Relaxed structures: Cmce Ba2PdF6(100) on F-43m InP(100)

1 cell of Ba2PdF6(100) on 2 of InP(100), with [010] along [001]; the film is strained by −4.1% and −4.2% in the plane and +4.7% along its normal. The learned potential PET-MAD placed the film on the substrate, for up to three pairs of terminations. DFT then relaxed up to 6 Å on each side of the interface, with the rest of the substrate held and the rest of the film rigid, and the same atoms of each slab alone.

The interface (12 Ba, 36 F, 16 In, 16 P and 6 Pd atoms), relaxed in r2SCAN+rVV10:
86
Lattice="4.162 4.162 0 -4.162 4.162 0 0 0 64" pbc="T T F"
In -0.001 0.005 7.494
P 0.001 2.387 7.701
P 0.001 5.946 7.699
In -2.08 6.242 9.254
In 2.078 6.242 9.255
P -2.088 4.161 10.742
P 2.088 4.16 10.742
In 0 0 12.206
In 0 4.162 12.206
P 0 2.081 13.677
P 0 6.243 13.677
In -2.081 2.081 15.149
In 2.081 2.081 15.149
P -2.081 4.162 16.62
P 2.081 4.162 16.62
In 0 0 18.092
In 0 4.162 18.092
P 0 2.081 19.563
P 0 6.243 19.563
In -2.081 2.081 21.035
In 2.081 2.081 21.035
P -2.081 4.162 22.506
P 2.081 4.162 22.506
In 0 0 23.978
In 0 4.162 23.978
P 0.003 2.099 25.441
P 0.002 6.227 25.451
In -2.071 2.097 26.939
In 2.077 2.097 26.939
P -2.4 4.178 28.469
P 2.41 4.178 28.466
In 0.005 4.165 28.831
F 0.008 2.467 30.231
F 0.008 5.41 30.653
Ba -2.088 2.394 31.578
Ba 2.104 2.393 31.577
F 0.009 7.49 32.869
F -1.416 4.481 33.023
F 1.44 4.479 33.023
F 0.009 1.857 33.072
Pd 0.011 0.414 34.415
Pd 0.012 4.544 34.411
F -1.356 4.603 35.837
F 1.381 4.6 35.837
F 0.014 7.29 35.757
F 0.014 1.683 35.928
Ba -2.067 2.532 37.275
Ba 2.095 2.531 37.277
F 0.027 2.543 38.876
F -2.08 4.598 38.875
F 2.107 4.623 38.875
F 0.002 6.681 38.877
Ba 0.014 0.452 40.474
Ba 0.015 4.612 40.475
F -0.708 2.529 41.91
F 2.098 3.89 41.91
F -2.066 5.338 41.905
F 0.743 6.7 41.904
Pd -2.066 2.532 43.34
Pd 2.099 2.53 43.341
F -0.712 2.528 44.776
F 2.094 3.884 44.776
F -2.068 5.333 44.772
F 0.737 6.697 44.771
Ba 0.014 0.45 46.205
Ba 0.014 4.613 46.203
F 0.026 2.542 47.802
F -2.079 4.6 47.804
F 2.108 4.624 47.804
F 0.001 6.68 47.803
Ba -2.066 2.531 49.403
Ba 2.095 2.533 49.401
F 0.017 1.809 50.837
F -1.339 4.619 50.831
F 1.373 4.61 50.837
F 0.015 7.419 50.833
Pd 0.015 0.449 52.252
Pd 0.016 4.614 52.273
F 0.012 1.82 53.66
F -1.365 4.613 53.707
F 1.395 4.612 53.706
F 0.012 7.397 53.653
Ba -2.07 2.53 55.151
Ba 2.096 2.533 55.151
F 0.012 2.652 56.444
F 0.014 6.664 56.454

The strained slab of Cmce Ba2PdF6(100) alone (12 Ba, 36 F and 6 Pd atoms), relaxed in r2SCAN+rVV10:
54
Lattice="4.162 4.162 0 -4.162 4.162 0 0 0 40.32" pbc="T T F"
F 0.017 1.373 7.202
F 0.017 5.566 7.297
Ba -2.041 2.406 8.269
Ba 2.074 2.406 8.268
F 0.017 7.47 9.619
F -1.401 4.522 9.701
F 1.437 4.521 9.702
F 0.017 1.931 9.92
Pd 0.018 4.566 11.1
Pd 0.018 0.396 11.157
F -1.343 4.596 12.527
F 1.378 4.593 12.528
F 0.019 7.232 12.456
F 0.018 1.62 12.71
Ba -2.063 2.532 13.985
Ba 2.099 2.531 13.988
F 0.031 2.543 15.587
F -2.076 4.598 15.586
F 2.111 4.622 15.585
F 0.006 6.68 15.587
Ba 0.018 0.452 17.184
Ba 0.02 4.612 17.186
F -0.704 2.529 18.62
F 2.102 3.89 18.62
F -2.062 5.338 18.615
F 0.747 6.7 18.614
Pd -2.062 2.532 20.05
Pd 2.103 2.53 20.051
F -0.708 2.527 21.487
F 2.099 3.884 21.486
F -2.064 5.332 21.482
F 0.741 6.697 21.481
Ba 0.018 0.45 22.915
Ba 0.018 4.613 22.913
F 0.03 2.542 24.513
F -2.075 4.599 24.515
F 2.112 4.624 24.515
F 0.006 6.679 24.513
Ba -2.062 2.531 26.113
Ba 2.099 2.533 26.112
F 0.021 1.809 27.548
F -1.334 4.619 27.542
F 1.378 4.61 27.548
F 0.019 7.419 27.543
Pd 0.02 0.449 28.962
Pd 0.02 4.613 28.983
F 0.016 1.82 30.37
F -1.361 4.613 30.417
F 1.399 4.612 30.416
F 0.017 7.397 30.364
Ba -2.065 2.53 31.861
Ba 2.1 2.533 31.861
F 0.016 2.652 33.154
F 0.018 6.663 33.165

The interface (12 Ba, 36 F, 16 In, 16 P and 6 Pd atoms), relaxed in r2SCAN+rVV10:
86
Lattice="4.162 4.162 0 -4.162 4.162 0 0 0 64" pbc="T T F"
P 0.004 6.188 6.73
In -1.606 6.25 8.552
In 1.603 6.253 8.562
P -2.086 4.17 9.964
P 2.081 4.167 9.96
In -0.003 0.025 11.459
In -0.002 4.137 11.455
P 0 2.081 12.923
P 0 6.243 12.923
In -2.081 2.081 14.395
In 2.081 2.081 14.395
P -2.081 4.162 15.866
P 2.081 4.162 15.866
In 0 0 17.338
In 0 4.162 17.338
P 0 2.081 18.809
P 0 6.243 18.809
In -2.081 2.081 20.281
In 2.081 2.081 20.281
P -2.081 4.162 21.752
P 2.081 4.162 21.752
In 0 0 23.224
In 0 4.162 23.224
P 0 2.081 24.695
P 0 6.243 24.695
In -2.076 6.244 26.167
In 2.074 6.242 26.167
P -2.089 4.162 27.646
P 2.069 4.161 27.65
In -0.01 0.282 29.078
In -0.013 3.874 29.086
P -0.015 2.074 30.722
F -0.026 5.018 30.9
F -0.016 7.451 30.883
Ba -2.106 4.146 32.348
Ba 2.061 4.15 32.342
F -0.026 0.651 33.84
F -0.022 3.482 33.835
F -1.427 6.231 33.763
F 1.349 6.226 33.759
Pd -0.037 2.069 35.219
Pd -0.038 6.228 35.182
F -0.05 0.704 36.644
F -0.05 3.441 36.637
F -1.401 6.229 36.615
F 1.327 6.226 36.61
Ba -2.131 4.146 38.06
Ba 2.031 4.145 38.063
F 2.018 2.051 39.661
F 4.1 4.133 39.662
F -0.038 4.157 39.662
F 2.043 6.237 39.66
Ba -0.05 2.066 41.259
Ba -0.049 6.227 41.261
F 2.032 2.791 42.69
F -0.772 4.143 42.695
F -3.484 4.152 42.689
F 2.033 5.504 42.695
Pd -2.13 4.147 44.125
Pd 2.034 4.145 44.127
F 2.029 2.785 45.557
F -3.49 4.149 45.556
F -0.776 4.142 45.562
F 2.03 5.498 45.562
Ba -0.05 2.064 46.99
Ba -0.05 6.227 46.988
F 2.019 2.052 48.59
F 4.099 4.132 48.589
F -0.038 4.156 48.588
F 2.043 6.238 48.59
Ba -2.13 4.146 50.188
Ba 2.031 4.147 50.187
F -0.049 0.71 51.618
F -0.048 3.423 51.623
F -1.403 6.233 51.617
F 1.309 6.224 51.623
Pd -0.049 2.063 53.038
Pd -0.049 6.228 53.058
F -0.052 0.688 54.439
F -0.052 3.434 54.445
F -1.43 6.228 54.492
F 1.33 6.226 54.491
Ba -2.134 4.144 55.936
Ba 2.032 4.147 55.937
F 4.112 4.116 57.24
F -0.052 4.266 57.229
